Relaxed structures from a DFT study of interstitial H at the Σ5 (310)[001] symmetric tilt grain boundary in fluorite CoSi2

They can include metastable forms and reference structures, such as a clean host or a free molecule. Learned potentials proposed many of the starting structures, and made any amorphous part.

A periodic cell (Co58HSi116), relaxed in r2SCAN with the first 30 atoms held:
175
Lattice="10.6311 0 0 0 8.4046 0 0 0 24.8159" pbc="T T T"
Co 2.725 0.786 0.029
Si 3.656 7.072 0.006
Co 8.019 0.847 0.064
Si 0.061 6.964 0.959
Si 1.296 2.67 1.147
Si 9.299 2.707 1.142
Si 6.72 2.503 1.173
Si 3.938 2.69 1.153
Co 5.468 6.508 1.215
Co 7.831 4.404 1.833
Si 4.041 0.046 1.969
Si 6.635 0.032 1.978
Si 9.235 0.237 1.963
Si 1.421 0.259 1.953
Co 2.629 4.325 1.968
Co 8.079 4.057 22.852
Si 1.355 8.123 22.975
Si 9.35 8.109 22.986
Si 1.401 2.174 23.518
Si 9.254 2.189 23.509
Co 5.449 6.568 23.541
Si 6.733 2.352 23.583
Si 3.936 2.537 23.591
Co 0.077 6.292 23.7
Co 10.608 3.738 24.37
Si 6.377 4.64 24.621
Co 4.04 4.792 24.641
Si 8.87 5.306 24.746
Si 1.798 5.151 24.792
Si 7.248 7.15 24.793
Co 5.314 1.776 2.718
Co 10.606 1.854 2.802
Si 1.358 5.995 2.812
Si 9.257 6.001 2.773
Si 3.974 5.97 2.871
Si 6.679 6.009 3.001
Si 6.612 3.484 3.649
Si 9.235 3.533 3.611
Co 2.655 7.719 3.629
Si 1.339 3.51 3.658
Si 3.984 3.474 3.664
Co 8 7.728 3.667
Co 10.597 5.195 4.433
Si 1.315 0.99 4.488
Si 3.996 0.984 4.487
Si 6.622 0.979 4.499
Si 9.305 1.007 4.504
Co 5.303 5.15 4.554
Co 2.663 2.649 5.335
Co 7.946 2.669 5.314
Si 1.317 6.867 5.314
Si 3.979 6.865 5.334
Si 9.302 6.876 5.34
Si 6.635 6.877 5.363
Si 1.325 4.364 6.124
Si 9.284 4.358 6.14
Co 10.624 0.147 6.167
Co 5.303 0.151 6.191
Si 3.969 4.324 6.204
Si 6.642 4.339 6.213
Si 1.322 1.827 7.009
Si 6.639 1.829 7.049
Si 9.281 1.834 7.011
Co 2.647 6.03 7.011
Co 7.972 6.043 7.018
Si 3.967 1.82 7.054
Co 0.009 3.538 7.801
Si 1.323 7.714 7.818
Si 9.278 7.741 7.839
Co 5.311 3.519 7.911
Si 3.983 7.695 7.864
Si 6.619 7.696 7.88
Co 2.6 0.948 8.746
Si 1.294 5.239 8.669
Si 3.929 5.17 8.697
Si 6.7 5.166 8.692
Si 9.349 5.251 8.653
Co 7.959 0.969 8.757
Si 9.31 2.668 9.438
Si 1.296 2.69 9.5
Si 3.897 2.706 9.486
Si 6.668 2.747 9.621
Co 5.308 6.786 9.613
Co 10.629 7.037 9.554
Si 3.97 0.096 10.332
Si 6.595 0.089 10.348
Co 2.545 4.364 10.433
Co 8.166 4.372 10.36
Si 1.281 0.303 10.565
Si 9.278 0.288 10.56
Co 5.184 1.838 11.12
Si 1.382 6.232 11.105
Si 9.221 6.237 11.109
Si 6.687 5.881 11.17
Si 3.896 6.07 11.167
Co 10.558 2.116 11.289
Co 0.022 4.673 11.944
Si 4.212 3.761 12.144
Co 6.579 3.625 12.206
Si 1.755 3.108 12.334
Si 3.404 1.264 12.386
Si 6.974 1.303 12.372
Si 8.837 3.26 12.378
Co 7.916 7.615 12.447
Co 2.622 7.572 12.485
Si 10.564 1.438 13.363
Si 1.336 5.687 13.548
Si 6.719 5.801 13.549
Co 5.196 1.966 13.625
Si 9.335 5.713 13.552
Si 3.921 5.898 13.571
H 6.308 3.345 13.765
Co 2.818 3.992 14.231
Co 7.937 4.076 14.37
Si 9.218 8.139 14.37
Si 1.388 8.164 14.377
Si 4.002 8.382 14.388
Si 6.606 8.38 14.376
Co 5.321 6.643 15.122
Si 1.375 2.404 15.173
Si 9.255 2.41 15.207
Co 0.021 6.533 15.209
Si 3.958 2.403 15.426
Si 6.652 2.401 15.404
Si 1.401 4.866 16.018
Co 2.635 0.681 16.073
Co 7.979 0.679 16.056
Si 4.02 4.924 16.06
Si 6.63 4.941 16.098
Si 9.269 4.889 16.062
Co 0.021 3.21 16.826
Si 1.325 7.399 16.909
Si 4.006 7.428 16.914
Si 6.63 7.421 16.911
Si 9.319 7.408 16.904
Co 5.318 3.256 17.002
Si 1.326 1.533 17.746
Si 9.313 1.54 17.733
Co 2.683 5.737 17.724
Si 3.986 1.526 17.788
Si 6.65 1.53 17.788
Co 7.964 5.754 17.753
Si 1.337 4.047 18.545
Si 9.306 4.04 18.535
Si 3.976 4.074 18.646
Si 6.658 4.088 18.638
Co 0.01 8.26 18.577
Co 5.321 8.253 18.613
Co 2.648 2.366 19.435
Co 7.985 2.381 19.436
Si 1.35 6.573 19.423
Si 9.307 6.583 19.424
Si 3.985 6.578 19.468
Si 6.662 6.589 19.474
Si 9.308 0.694 20.229
Co 10.62 4.871 20.213
Si 1.354 0.664 20.253
Si 4.005 0.712 20.305
Si 6.642 0.714 20.291
Co 5.312 4.895 20.343
Si 1.276 3.157 21.07
Si 3.921 3.242 21.114
Si 6.697 3.243 21.122
Si 9.334 3.174 21.09
Co 2.671 7.436 21.177
Co 8.03 7.466 21.163
Si 1.318 5.743 21.849
Si 6.735 5.71 21.904
Si 9.335 5.723 21.914
Co 0 1.365 21.963
Co 5.315 1.625 22.036
Si 3.957 5.659 22.064
Co 2.454 4.039 22.779
Si 4.028 8.316 22.785
Si 6.659 8.319 22.756

A periodic cell (Co58HSi116), relaxed in r2SCAN with the first 30 atoms held:
175
Lattice="10.6311 0 0 0 8.4046 0 0 0 24.8159" pbc="T T T"
Co 2.725 0.786 0.029
Si 3.656 7.072 0.006
Co 8.019 0.847 0.064
Si 0.061 6.964 0.959
Si 1.296 2.67 1.147
Si 9.299 2.707 1.142
Si 6.72 2.503 1.173
Si 3.938 2.69 1.153
Co 5.468 6.508 1.215
Co 7.831 4.404 1.833
Si 4.041 0.046 1.969
Si 6.635 0.032 1.978
Si 9.235 0.237 1.963
Si 1.421 0.259 1.953
Co 2.629 4.325 1.968
Co 8.079 4.057 22.852
Si 1.355 8.123 22.975
Si 9.35 8.109 22.986
Si 1.401 2.174 23.518
Si 9.254 2.189 23.509
Co 5.449 6.568 23.541
Si 6.733 2.352 23.583
Si 3.936 2.537 23.591
Co 0.077 6.292 23.7
Co 10.608 3.738 24.37
Si 6.377 4.64 24.621
Co 4.04 4.792 24.641
Si 8.87 5.306 24.746
Si 1.798 5.151 24.792
Si 7.248 7.15 24.793
Co 5.315 1.773 2.719
Co 10.607 1.852 2.801
Si 1.356 5.991 2.813
Si 9.259 5.997 2.774
Si 3.975 5.967 2.87
Si 6.679 6.005 3.001
Si 6.615 3.479 3.648
Si 9.235 3.529 3.61
Co 2.655 7.713 3.629
Si 1.34 3.506 3.658
Si 3.983 3.468 3.663
Co 8.002 7.722 3.668
Co 10.598 5.187 4.437
Si 1.315 0.982 4.486
Si 3.998 0.975 4.488
Si 6.621 0.969 4.498
Si 9.31 0.997 4.502
Co 5.304 5.143 4.55
Co 2.662 2.64 5.334
Co 7.95 2.658 5.312
Si 1.324 6.853 5.317
Si 3.976 6.854 5.336
Si 9.299 6.863 5.344
Si 6.638 6.864 5.366
Si 9.289 4.345 6.144
Si 1.326 4.354 6.129
Co 5.303 0.133 6.196
Co 10.629 0.131 6.162
Si 3.967 4.316 6.198
Si 6.644 4.329 6.207
Si 1.322 1.811 7.008
Si 3.965 1.802 7.045
Si 6.643 1.808 7.029
Si 9.29 1.818 7.004
Co 2.651 6.016 7.022
Co 7.97 6.023 7.026
Co 0.013 3.522 7.808
Si 1.32 7.696 7.824
Si 9.29 7.714 7.834
Co 5.309 3.506 7.895
Si 3.987 7.68 7.874
Si 6.618 7.677 7.891
Co 2.599 0.93 8.741
Co 7.975 0.939 8.742
Si 1.307 5.215 8.683
Si 3.942 5.161 8.712
Si 6.693 5.156 8.706
Si 9.346 5.228 8.662
Si 9.313 2.65 9.435
Si 1.299 2.675 9.509
Si 3.875 2.682 9.452
Si 6.71 2.684 9.5
Co 5.316 6.79 9.644
Co 10.63 7.006 9.559
Si 3.981 0.108 10.34
Si 6.616 0.106 10.381
Co 8.158 4.341 10.37
Co 2.57 4.334 10.459
Si 1.273 0.287 10.561
Si 9.284 0.269 10.555
H 5.649 3.484 11.031
Co 5.205 1.905 11.114
Si 1.391 6.209 11.103
Si 9.216 6.224 11.116
Si 6.712 5.895 11.193
Si 3.902 6.051 11.188
Co 10.542 2.118 11.287
Co 0.015 4.68 11.965
Co 6.565 3.675 12.296
Si 4.178 3.788 12.334
Si 3.384 1.27 12.38
Si 6.973 1.352 12.428
Si 1.743 3.092 12.358
Si 8.824 3.259 12.399
Co 7.904 7.635 12.437
Co 2.619 7.574 12.459
Si 10.561 1.446 13.365
Co 5.152 1.911 13.622
Si 1.314 5.724 13.555
Si 6.69 5.75 13.579
Si 9.33 5.755 13.561
Si 3.893 5.937 13.604
Co 2.761 4.042 14.273
Co 8 4.105 14.388
Si 1.393 8.188 14.366
Si 9.199 8.164 14.369
Si 3.993 8.397 14.39
Si 6.586 8.376 14.383
Co 5.309 6.652 15.14
Si 1.36 2.423 15.189
Si 9.267 2.427 15.226
Co 0.017 6.578 15.216
Si 6.646 2.459 15.283
Si 3.942 2.424 15.414
Co 7.966 0.707 16.044
Si 1.378 4.898 16.04
Co 2.623 0.698 16.075
Si 4.008 4.943 16.071
Si 9.289 4.916 16.077
Si 6.639 4.951 16.083
Co 0.023 3.225 16.853
Si 1.322 7.417 16.917
Si 4 7.448 16.92
Si 6.628 7.442 16.909
Si 9.307 7.435 16.905
Co 5.318 3.275 16.97
Si 9.304 1.554 17.731
Co 2.679 5.757 17.738
Si 1.325 1.546 17.755
Si 3.989 1.546 17.777
Si 6.644 1.559 17.75
Co 7.961 5.774 17.754
Si 9.296 4.057 18.542
Si 1.342 4.062 18.557
Si 3.982 4.084 18.634
Si 6.653 4.098 18.622
Co 0.003 8.274 18.581
Co 5.321 8.274 18.611
Co 2.655 2.377 19.434
Co 7.974 2.392 19.431
Si 1.343 6.587 19.43
Si 9.305 6.593 19.426
Si 3.989 6.593 19.469
Si 6.657 6.603 19.473
Si 9.3 0.707 20.228
Co 10.616 4.88 20.219
Si 1.356 0.675 20.252
Si 4.006 0.722 20.305
Si 6.641 0.725 20.286
Co 5.313 4.903 20.336
Si 1.276 3.163 21.069
Si 6.692 3.249 21.119
Si 9.331 3.179 21.087
Si 3.925 3.25 21.113
Co 2.671 7.445 21.177
Co 8.028 7.473 21.163
Si 1.321 5.748 21.85
Si 6.734 5.714 21.901
Si 9.331 5.729 21.916
Co 10.63 1.369 21.962
Co 5.315 1.63 22.037
Si 3.956 5.665 22.059
Co 2.455 4.042 22.779
Si 4.029 8.32 22.785
Si 6.657 8.322 22.755

A periodic cell (Co58HSi116), relaxed in r2SCAN with the first 30 atoms held:
175
Lattice="10.6311 0 0 0 8.4046 0 0 0 24.8159" pbc="T T T"
Co 2.725 0.786 0.029
Si 3.656 7.072 0.006
Co 8.019 0.847 0.064
Si 0.061 6.964 0.959
Si 1.296 2.67 1.147
Si 9.299 2.707 1.142
Si 6.72 2.503 1.173
Si 3.938 2.69 1.153
Co 5.468 6.508 1.215
Co 7.831 4.404 1.833
Si 4.041 0.046 1.969
Si 6.635 0.032 1.978
Si 9.235 0.237 1.963
Si 1.421 0.259 1.953
Co 2.629 4.325 1.968
Co 8.079 4.057 22.852
Si 1.355 8.123 22.975
Si 9.35 8.109 22.986
Si 1.401 2.174 23.518
Si 9.254 2.189 23.509
Co 5.449 6.568 23.541
Si 6.733 2.352 23.583
Si 3.936 2.537 23.591
Co 0.077 6.292 23.7
Co 10.608 3.738 24.37
Si 6.377 4.64 24.621
Co 4.04 4.792 24.641
Si 8.87 5.306 24.746
Si 1.798 5.151 24.792
Si 7.248 7.15 24.793
Co 5.314 1.774 2.718
Co 10.606 1.851 2.804
Si 1.357 5.993 2.811
Si 9.256 6 2.769
Si 3.975 5.968 2.871
Si 6.676 6.006 3.002
Si 6.61 3.483 3.649
Si 9.233 3.53 3.61
Co 2.652 7.715 3.629
Si 1.339 3.507 3.656
Si 3.982 3.471 3.663
Co 8.002 7.724 3.667
Co 10.596 5.193 4.429
Si 1.308 0.979 4.496
Si 3.994 0.979 4.487
Si 6.623 0.974 4.499
Si 9.309 0.999 4.51
Co 5.3 5.147 4.556
Co 2.66 2.644 5.334
Co 7.944 2.662 5.313
Si 1.315 6.861 5.318
Si 3.972 6.858 5.335
Si 9.301 6.868 5.342
Si 6.634 6.873 5.361
Si 1.321 4.358 6.119
Si 9.28 4.353 6.132
Co 5.303 0.144 6.189
Co 10.62 0.128 6.187
Si 3.963 4.321 6.202
Si 6.642 4.332 6.212
Si 1.318 1.813 7.004
Si 3.966 1.814 7.049
Si 6.637 1.824 7.05
Si 9.276 1.82 7.011
Co 2.635 6.024 7.021
Co 7.97 6.039 7.016
Co 0.003 3.519 7.785
Si 3.981 7.681 7.843
Co 5.306 3.515 7.905
Si 1.294 7.694 7.862
Si 6.622 7.694 7.883
Si 9.285 7.723 7.873
Si 9.333 5.215 8.642
Co 2.598 0.936 8.73
Si 1.3 5.198 8.67
Si 3.931 5.162 8.698
Si 6.689 5.167 8.688
Co 7.959 0.969 8.756
Si 9.302 2.68 9.439
Si 1.291 2.676 9.486
Si 3.895 2.69 9.481
Si 6.672 2.75 9.62
Co 5.304 6.79 9.61
Co 10.61 6.925 9.609
Si 4.003 0.106 10.261
Si 6.603 0.103 10.369
Co 2.553 4.325 10.438
Co 8.142 4.383 10.359
Si 1.247 0.272 10.507
Si 9.268 0.299 10.55
Co 5.203 1.861 11.12
Si 1.468 6.244 11.109
Si 9.087 6.305 11.117
Si 6.645 5.868 11.189
Si 3.931 6.022 11.177
Co 10.554 2.128 11.274
Co 10.581 4.789 11.783
H 2.302 1.813 12.231
Si 4.22 3.753 12.231
Co 6.588 3.632 12.251
Si 3.606 1.035 12.389
Si 6.973 1.363 12.421
Si 8.852 3.305 12.371
Si 1.619 3.355 12.403
Co 2.662 7.465 12.544
Co 7.857 7.661 12.454
Si 10.578 1.438 13.347
Si 1.297 5.713 13.531
Si 9.332 5.746 13.532
Co 5.166 1.922 13.634
Si 6.689 5.731 13.573
Si 3.936 5.868 13.614
Co 2.772 4.01 14.249
Co 8.008 4.089 14.371
Si 1.403 8.182 14.369
Si 9.2 8.17 14.36
Si 6.588 8.371 14.392
Si 4.005 8.347 14.458
Si 1.364 2.405 15.178
Si 9.28 2.418 15.216
Co 0.012 6.565 15.195
Co 5.329 6.628 15.157
Si 6.657 2.454 15.289
Si 3.939 2.41 15.414
Co 7.973 0.704 16.046
Si 1.387 4.889 16.02
Co 2.628 0.686 16.09
Si 4.008 4.926 16.071
Si 6.653 4.932 16.085
Si 9.291 4.904 16.065
Co 0.032 3.219 16.846
Si 1.317 7.402 16.907
Si 4.005 7.428 16.933
Si 6.641 7.433 16.915
Si 9.312 7.426 16.896
Co 5.319 3.263 16.972
Si 9.31 1.549 17.729
Co 2.675 5.746 17.733
Si 1.327 1.54 17.759
Si 3.993 1.539 17.783
Si 6.648 1.55 17.752
Co 7.972 5.762 17.753
Si 9.305 4.047 18.539
Si 1.343 4.054 18.555
Si 3.983 4.077 18.633
Si 6.657 4.092 18.621
Co 0.004 8.266 18.577
Co 5.325 8.265 18.613
Co 2.657 2.371 19.437
Co 7.978 2.387 19.43
Si 1.345 6.581 19.428
Si 9.308 6.587 19.426
Si 3.988 6.585 19.469
Si 6.664 6.595 19.471
Si 9.304 0.702 20.226
Co 10.619 4.874 20.219
Si 1.355 0.67 20.25
Si 4.009 0.718 20.306
Si 6.643 0.721 20.286
Co 5.315 4.898 20.333
Si 1.278 3.16 21.07
Si 3.926 3.248 21.114
Si 6.696 3.246 21.118
Si 9.331 3.175 21.087
Co 2.672 7.442 21.176
Co 8.03 7.47 21.162
Si 1.321 5.746 21.85
Si 6.733 5.712 21.9
Si 9.332 5.727 21.915
Co -0.001 1.367 21.961
Co 5.316 1.628 22.037
Si 3.96 5.663 22.058
Co 2.456 4.042 22.779
Si 4.029 8.318 22.785
Si 6.658 8.32 22.754

A periodic cell (Co58HSi116), relaxed in r2SCAN with the first 30 atoms held:
175
Lattice="10.6311 0 0 0 8.4046 0 0 0 24.8159" pbc="T T T"
Co 2.725 0.786 0.029
Si 3.656 7.072 0.006
Co 8.019 0.847 0.064
Si 0.061 6.964 0.959
Si 1.296 2.67 1.147
Si 9.299 2.707 1.142
Si 6.72 2.503 1.173
Si 3.938 2.69 1.153
Co 5.468 6.508 1.215
Co 7.831 4.404 1.833
Si 4.041 0.046 1.969
Si 6.635 0.032 1.978
Si 9.235 0.237 1.963
Si 1.421 0.259 1.953
Co 2.629 4.325 1.968
Co 8.079 4.057 22.852
Si 1.355 8.123 22.975
Si 9.35 8.109 22.986
Si 1.401 2.174 23.518
Si 9.254 2.189 23.509
Co 5.449 6.568 23.541
Si 6.733 2.352 23.583
Si 3.936 2.537 23.591
Co 0.077 6.292 23.7
Co 10.608 3.738 24.37
Si 6.377 4.64 24.621
Co 4.04 4.792 24.641
Si 8.87 5.306 24.746
Si 1.798 5.151 24.792
Si 7.248 7.15 24.793
Co 5.313 1.774 2.719
Co 10.607 1.853 2.801
Si 1.356 5.993 2.812
Si 9.259 5.998 2.774
Si 3.972 5.969 2.868
Si 6.68 6.007 2.999
Si 6.613 3.481 3.647
Si 9.236 3.53 3.609
Co 2.653 7.715 3.629
Si 1.337 3.508 3.658
Si 3.981 3.47 3.664
Co 8.001 7.725 3.667
Co 10.598 5.19 4.436
Si 1.315 0.986 4.487
Si 3.993 0.98 4.488
Si 6.62 0.972 4.495
Si 9.31 1 4.503
Co 5.301 5.147 4.548
Co 2.656 2.645 5.336
Co 7.951 2.661 5.311
Si 1.319 6.859 5.319
Si 3.973 6.857 5.335
Si 9.304 6.871 5.34
Si 6.635 6.87 5.359
Si 9.289 4.348 6.143
Si 1.317 4.356 6.137
Co -0.001 0.141 6.165
Co 5.299 0.139 6.192
Si 3.958 4.326 6.194
Si 6.644 4.334 6.198
Si 1.319 1.822 7.018
Si 3.96 1.81 7.049
Si 6.64 1.812 7.021
Si 9.286 1.823 7.011
Co 2.643 6.026 7.023
Co 7.973 6.031 7.013
Co 10.629 3.527 7.822
Si 1.314 7.708 7.836
Si 9.29 7.72 7.833
Co 5.304 3.515 7.882
Si 3.983 7.688 7.87
Si 6.617 7.682 7.878
Co 2.606 0.943 8.748
Co 7.969 0.94 8.741
Si 1.299 5.218 8.681
Si 3.936 5.163 8.703
Si 6.677 5.176 8.665
Si 9.323 5.227 8.666
Si 6.639 2.632 9.486
Si 1.296 2.678 9.514
Si 3.913 2.692 9.483
Si 9.289 2.663 9.455
Co 5.315 6.791 9.631
Co 10.617 6.996 9.56
Si 3.971 0.097 10.342
Si 6.608 0.111 10.366
Co 2.571 4.338 10.447
Co 8.079 4.354 10.372
Si 1.273 0.278 10.552
Si 9.281 0.266 10.556
H 6.581 3.987 10.87
Co 5.204 1.847 11.138
Si 1.387 6.204 11.104
Si 9.217 6.206 11.12
Si 6.706 5.997 11.212
Si 3.906 6.052 11.184
Co 10.547 2.104 11.291
Co 0.023 4.664 11.968
Si 4.228 3.753 12.25
Si 1.757 3.088 12.341
Si 3.386 1.248 12.388
Si 6.975 1.314 12.428
Si 8.846 3.249 12.422
Co 6.577 3.592 12.362
Co 2.613 7.556 12.47
Co 7.925 7.627 12.45
Si 10.57 1.438 13.37
Co 5.157 1.875 13.634
Si 1.328 5.704 13.556
Si 6.69 5.734 13.586
Si 9.34 5.744 13.565
Si 3.91 5.905 13.591
Co 2.785 4.008 14.25
Co 8.009 4.1 14.403
Si 1.398 8.173 14.374
Si 9.213 8.153 14.378
Si 3.992 8.371 14.398
Si 6.589 8.36 14.394
Co 5.312 6.635 15.144
Si 1.369 2.41 15.188
Si 9.274 2.418 15.23
Co 0.029 6.561 15.22
Si 6.649 2.453 15.281
Si 3.951 2.405 15.418
Co 7.973 0.699 16.045
Si 1.394 4.88 16.031
Co 2.626 0.685 16.083
Si 4.013 4.926 16.066
Si 6.644 4.94 16.093
Si 9.296 4.909 16.085
Co 0.033 3.216 16.854
Si 1.327 7.404 16.922
Si 4.006 7.436 16.921
Si 6.631 7.434 16.911
Si 9.314 7.426 16.906
Co 5.323 3.264 16.974
Si 9.309 1.548 17.733
Co 2.684 5.744 17.735
Si 1.329 1.538 17.758
Si 3.993 1.536 17.78
Si 6.649 1.55 17.752
Co 7.966 5.769 17.759
Si 9.302 4.049 18.543
Si 1.346 4.055 18.559
Si 3.987 4.075 18.636
Si 6.656 4.093 18.624
Co 0.007 8.266 18.583
Co 5.325 8.266 18.613
Co 2.658 2.37 19.437
Co 7.978 2.386 19.432
Si 1.349 6.579 19.43
Si 9.308 6.589 19.43
Si 3.991 6.586 19.469
Si 6.66 6.597 19.475
Si 9.303 0.702 20.229
Co 10.62 4.875 20.219
Si 1.357 0.67 20.255
Si 4.01 0.716 20.306
Si 6.643 0.721 20.287
Co 5.315 4.898 20.337
Si 1.279 3.16 21.07
Si 3.926 3.247 21.114
Si 6.695 3.246 21.119
Si 9.332 3.176 21.089
Co 2.674 7.441 21.177
Co 8.029 7.47 21.164
Si 1.321 5.746 21.851
Si 6.735 5.712 21.902
Si 9.333 5.726 21.916
Co -0.001 1.368 21.962
Co 5.316 1.628 22.037
Si 3.959 5.662 22.06
Co 2.456 4.041 22.779
Si 4.03 8.318 22.785
Si 6.658 8.321 22.756

A periodic cell (Co58HSi116), relaxed in r2SCAN with the first 30 atoms held:
175
Lattice="10.6311 0 0 0 8.4046 0 0 0 24.8159" pbc="T T T"
Co 2.725 0.786 0.029
Si 3.656 7.072 0.006
Co 8.019 0.847 0.064
Si 0.061 6.964 0.959
Si 1.296 2.67 1.147
Si 9.299 2.707 1.142
Si 6.72 2.503 1.173
Si 3.938 2.69 1.153
Co 5.468 6.508 1.215
Co 7.831 4.404 1.833
Si 4.041 0.046 1.969
Si 6.635 0.032 1.978
Si 9.235 0.237 1.963
Si 1.421 0.259 1.953
Co 2.629 4.325 1.968
Co 8.079 4.057 22.852
Si 1.355 8.123 22.975
Si 9.35 8.109 22.986
Si 1.401 2.174 23.518
Si 9.254 2.189 23.509
Co 5.449 6.568 23.541
Si 6.733 2.352 23.583
Si 3.936 2.537 23.591
Co 0.077 6.292 23.7
Co 10.608 3.738 24.37
Si 6.377 4.64 24.621
Co 4.04 4.792 24.641
Si 8.87 5.306 24.746
Si 1.798 5.151 24.792
Si 7.248 7.15 24.793
Co 5.314 1.776 2.718
Co 10.606 1.854 2.802
Si 1.357 5.995 2.812
Si 9.257 6.001 2.774
Si 3.975 5.97 2.872
Si 6.678 6.008 3.002
Si 6.611 3.485 3.648
Si 9.236 3.534 3.61
Co 2.654 7.718 3.63
Si 1.339 3.511 3.659
Si 3.984 3.474 3.664
Co 8 7.727 3.668
Co 10.598 5.196 4.435
Si 1.316 0.989 4.488
Si 3.995 0.983 4.488
Si 6.621 0.978 4.501
Si 9.304 1.007 4.503
Co 5.302 5.149 4.555
Co 2.663 2.648 5.337
Co 7.945 2.671 5.311
Si 1.319 6.865 5.318
Si 3.978 6.864 5.336
Si 9.301 6.875 5.343
Si 6.634 6.876 5.365
Si 1.326 4.365 6.127
Si 9.284 4.358 6.142
Co 5.3 0.148 6.192
Co 10.624 0.147 6.165
Si 3.968 4.324 6.205
Si 6.642 4.339 6.215
Si 1.322 1.823 7.013
Si 6.632 1.833 7.042
Si 9.28 1.835 7.007
Co 2.651 6.029 7.019
Co 7.969 6.042 7.024
Si 3.965 1.818 7.058
Co 0.011 3.534 7.803
Si 1.32 7.711 7.818
Si 9.276 7.744 7.836
Co 5.309 3.521 7.911
Si 3.988 7.693 7.873
Si 6.614 7.696 7.886
Co 2.6 0.941 8.749
Co 7.947 0.979 8.744
Si 1.298 5.23 8.673
Si 3.936 5.172 8.707
Si 6.697 5.165 8.7
Si 9.343 5.24 8.655
Si 9.308 2.671 9.434
Si 1.292 2.68 9.508
Si 3.899 2.701 9.486
Co 10.625 7.026 9.547
Si 6.652 2.741 9.632
Co 5.318 6.792 9.633
Si 3.964 0.092 10.343
Si 6.597 0.114 10.357
Co 2.554 4.351 10.438
Co 8.155 4.355 10.368
Si 9.288 0.276 10.477
Si 1.279 0.283 10.57
Co 5.171 1.842 11.134
Si 1.362 6.204 11.104
Si 9.23 6.196 11.095
Si 6.688 5.87 11.186
Si 3.892 6.061 11.174
Co 10.546 2.096 11.288
Co 0.012 4.643 11.972
Co 6.577 3.628 12.24
Si 4.245 3.769 12.207
Si 1.77 3.109 12.321
Si 3.373 1.253 12.386
Si 6.946 1.339 12.413
Si 8.811 3.211 12.379
Co 2.599 7.555 12.474
Co 7.953 7.61 12.452
H 9.224 0.017 12.707
Si 0.005 1.51 13.401
Co 5.146 1.899 13.624
Si 1.33 5.691 13.551
Si 6.691 5.713 13.566
Si 9.335 5.695 13.567
Si 3.909 5.907 13.579
Co 2.808 4.008 14.245
Co 7.99 4.072 14.379
Si 9.243 8.147 14.435
Si 1.389 8.168 14.374
Si 3.989 8.373 14.388
Si 6.589 8.366 14.384
Co 5.319 6.634 15.125
Si 1.392 2.424 15.212
Si 9.268 2.413 15.226
Co 0.015 6.55 15.208
Si 6.646 2.434 15.284
Si 3.953 2.4 15.419
Co 7.978 0.685 16.038
Si 1.393 4.877 16.027
Co 2.627 0.677 16.083
Si 4.021 4.925 16.062
Si 6.643 4.931 16.081
Si 9.284 4.893 16.074
Co 0.028 3.212 16.854
Si 1.323 7.398 16.916
Si 4.01 7.428 16.913
Si 6.631 7.423 16.904
Si 9.313 7.408 16.927
Co 5.325 3.256 16.974
Si 9.309 1.539 17.733
Co 2.685 5.74 17.728
Si 1.326 1.53 17.759
Si 3.993 1.53 17.781
Si 6.652 1.541 17.75
Co 7.962 5.755 17.756
Si 9.301 4.043 18.543
Si 1.345 4.052 18.558
Si 3.986 4.07 18.632
Si 6.654 4.084 18.624
Co 0.009 8.259 18.586
Co 5.326 8.259 18.608
Co 2.657 2.366 19.434
Co 7.979 2.379 19.431
Si 1.352 6.573 19.428
Si 9.305 6.581 19.43
Si 3.99 6.581 19.466
Si 6.66 6.59 19.473
Si 9.304 0.697 20.231
Co 10.62 4.871 20.218
Si 1.358 0.665 20.257
Si 4.01 0.711 20.303
Si 6.641 0.715 20.285
Co 5.313 4.893 20.335
Si 1.279 3.157 21.069
Si 3.925 3.244 21.113
Si 6.696 3.242 21.118
Si 9.331 3.173 21.088
Co 2.675 7.437 21.177
Co 8.028 7.466 21.163
Si 1.321 5.744 21.851
Si 6.732 5.709 21.901
Si 9.333 5.724 21.916
Co -0.001 1.367 21.963
Co 5.316 1.626 22.036
Si 3.96 5.659 22.06
Co 2.456 4.04 22.779
Si 4.03 8.316 22.785
Si 6.658 8.319 22.755
